Relaxed surfaces of BaW4N6 (Pmm2)

Miller indices refer to the conventional cell with roughly a = 5.8 Å, b = 9.5 Å, c = 5.0 Å. A slab's termination, or an adsorbate's site, needn't be the most stable one. Unless it was free, the lattice is the bulk crystal's, which may come from another functional.

A (010) slab with Ba2 beyond the crystal's formula (10 Ba, 48 N and 32 W atoms), relaxed in r2SCAN+rVV10:
90
Lattice="5.0038 0 0 0 11.506 0 0 0 34.8554" pbc="T T F"
Ba 0.892 1.851 8.127
Ba 0.892 9.655 8.127
Ba 3.305 5.753 8.158
N 4.977 0 9.951
N 2.462 1.453 10.018
N 4.94 2.913 10.044
N 2.436 4.306 10.024
N 4.953 5.753 10.038
N 2.436 7.2 10.024
N 4.94 8.593 10.044
N 2.462 10.053 10.018
W 1.62 0 11.223
W 4.113 1.434 11.218
W 1.597 5.753 11.247
W 4.113 10.072 11.218
W 1.615 2.884 11.257
W 4.106 4.316 11.255
W 4.106 7.19 11.255
W 1.615 8.622 11.257
N 4.956 0 12.634
N 2.451 1.432 12.653
N 4.939 2.872 12.658
N 2.442 4.323 12.669
N 4.941 5.753 12.673
N 2.442 7.183 12.669
N 4.939 8.634 12.658
N 2.451 10.074 12.653
W 1.614 0 14.089
W 4.115 1.437 14.08
W 1.607 2.874 14.076
W 4.11 4.311 14.1
W 1.605 5.753 14.109
W 4.11 7.195 14.1
W 1.607 8.632 14.076
W 4.115 10.069 14.08
N 4.976 0 15.288
N 2.452 1.442 15.305
N 4.93 2.87 15.284
N 2.444 4.304 15.317
N 4.968 5.753 15.31
N 2.444 7.202 15.317
N 4.93 8.636 15.284
N 2.452 10.064 15.305
Ba 3.485 0 17.428
Ba 1.37 2.869 17.428
Ba 3.46 5.753 17.428
Ba 1.37 8.637 17.428
N 2.444 4.304 19.538
N 4.968 5.753 19.545
N 2.444 7.202 19.538
N 4.976 0 19.568
N 2.452 1.442 19.55
N 4.93 2.87 19.572
N 4.93 8.636 19.572
N 2.452 10.064 19.55
W 1.605 5.753 20.747
W 1.614 0 20.766
W 4.115 1.437 20.775
W 1.607 2.874 20.779
W 4.11 4.311 20.755
W 4.11 7.195 20.755
W 1.607 8.632 20.779
W 4.115 10.069 20.775
N 4.956 0 22.222
N 2.451 1.432 22.203
N 4.939 2.872 22.197
N 2.442 4.323 22.186
N 4.941 5.753 22.182
N 2.442 7.183 22.186
N 4.939 8.634 22.197
N 2.451 10.074 22.203
W 1.62 0 23.632
W 4.113 1.434 23.637
W 1.615 2.884 23.599
W 4.106 4.316 23.6
W 1.597 5.753 23.609
W 4.106 7.19 23.6
W 1.615 8.622 23.599
W 4.113 10.072 23.637
N 2.462 1.453 24.838
N 4.94 2.913 24.812
N 2.436 4.306 24.832
N 4.953 5.753 24.818
N 2.436 7.2 24.832
N 4.94 8.593 24.812
N 2.462 10.053 24.838
N 4.977 0 24.904
Ba 0.892 1.851 26.729
Ba 3.305 5.753 26.698
Ba 0.892 9.655 26.729

A (010) slab (4 Ba, 24 N and 16 W atoms), relaxed in r2SCAN+rVV10:
44
Lattice="5.0038 0 0 0 5.753 0 0 0 34.8554" pbc="T T F"
Ba 3.272 0 8.192
N 4.943 0 10.03
N 2.434 1.437 10.031
N 4.931 2.876 10.037
N 2.434 4.316 10.031
W 4.105 1.45 11.243
W 1.588 2.876 11.208
W 4.105 4.303 11.243
W 1.591 0 11.25
N 4.932 0 12.672
N 2.43 1.438 12.667
N 4.931 2.876 12.667
N 2.43 4.315 12.667
W 1.596 0 14.098
W 4.097 1.439 14.092
W 1.595 2.876 14.066
W 4.097 4.314 14.092
N 4.956 0 15.304
N 2.431 1.447 15.309
N 4.916 2.876 15.283
N 2.431 4.306 15.309
Ba 3.451 0 17.428
Ba 1.35 2.876 17.428
N 2.431 1.447 19.546
N 2.431 4.306 19.546
N 4.956 0 19.551
N 4.916 2.876 19.573
W 1.596 0 20.758
W 4.097 1.439 20.763
W 1.595 2.876 20.789
W 4.097 4.314 20.763
N 4.932 0 22.183
N 2.43 1.438 22.188
N 4.931 2.876 22.188
N 2.43 4.315 22.188
W 1.591 0 23.605
W 4.105 1.45 23.612
W 1.588 2.876 23.647
W 4.105 4.303 23.612
N 4.943 0 24.825
N 2.434 1.437 24.824
N 4.931 2.876 24.819
N 2.434 4.316 24.824
Ba 3.272 0 26.663

A (010) slab (8 Ba, 48 N and 32 W atoms), relaxed in r2SCAN+rVV10:
88
Lattice="5.0038 0 0 0 11.506 0 0 0 34.8554" pbc="T T F"
Ba 0.784 4.41 8.178
Ba 3.284 11.35 8.179
N 2.446 1.401 10.015
N 4.948 2.85 10.013
N 2.45 4.286 10.027
N 4.943 5.726 10.044
N 2.438 7.151 10.044
N 4.94 8.606 10.043
N 2.44 10.03 10.043
N 4.952 11.471 10.027
W 4.112 1.413 11.231
W 1.61 2.837 11.228
W 4.101 4.282 11.243
W 4.098 7.17 11.211
W 1.596 8.586 11.208
W 1.599 11.475 11.246
W 1.611 5.734 11.253
W 4.113 10.023 11.251
N 2.444 1.401 12.66
N 4.939 2.845 12.655
N 2.438 4.286 12.666
N 4.937 5.728 12.672
N 2.438 7.161 12.677
N 4.932 8.59 12.672
N 2.434 10.033 12.672
N 4.941 11.474 12.667
W 4.108 1.408 14.086
W 1.603 2.843 14.067
W 4.106 4.282 14.088
W 1.602 5.721 14.1
W 4.104 7.159 14.087
W 1.598 8.597 14.068
W 4.104 10.034 14.093
W 1.604 11.473 14.096
N 2.442 1.415 15.306
N 4.926 2.844 15.278
N 2.44 4.273 15.309
N 4.963 5.72 15.302
N 2.438 7.167 15.311
N 4.922 8.598 15.283
N 2.438 10.028 15.311
N 4.965 11.475 15.301
Ba 1.358 2.846 17.427
Ba 3.46 5.723 17.428
Ba 1.358 8.599 17.429
Ba 3.46 11.476 17.428
N 2.438 1.414 19.545
N 2.438 4.275 19.544
N 2.442 7.168 19.549
N 2.44 10.026 19.546
N 4.922 2.845 19.572
N 4.965 5.722 19.554
N 4.926 8.597 19.578
N 4.963 11.473 19.553
W 4.104 1.406 20.768
W 1.598 2.844 20.788
W 4.104 4.281 20.763
W 1.604 5.72 20.759
W 4.108 7.161 20.769
W 1.603 8.596 20.789
W 4.106 10.035 20.767
W 1.602 11.474 20.755
N 2.438 1.408 22.178
N 4.932 2.837 22.183
N 2.434 4.28 22.184
N 4.941 5.721 22.188
N 2.444 7.154 22.195
N 4.939 8.598 22.201
N 2.438 10.039 22.189
N 4.937 11.481 22.183
W 4.098 1.417 23.645
W 1.596 2.833 23.648
W 4.113 4.27 23.605
W 1.599 5.722 23.61
W 4.112 7.166 23.625
W 1.61 8.59 23.627
W 4.101 10.035 23.612
W 1.611 11.487 23.602
N 2.438 1.398 24.811
N 4.94 2.853 24.813
N 2.44 4.277 24.813
N 4.952 5.718 24.828
N 2.446 7.154 24.841
N 4.948 8.603 24.843
N 2.45 10.039 24.829
N 4.943 11.479 24.811
Ba 3.284 5.597 26.677
Ba 0.784 10.163 26.677
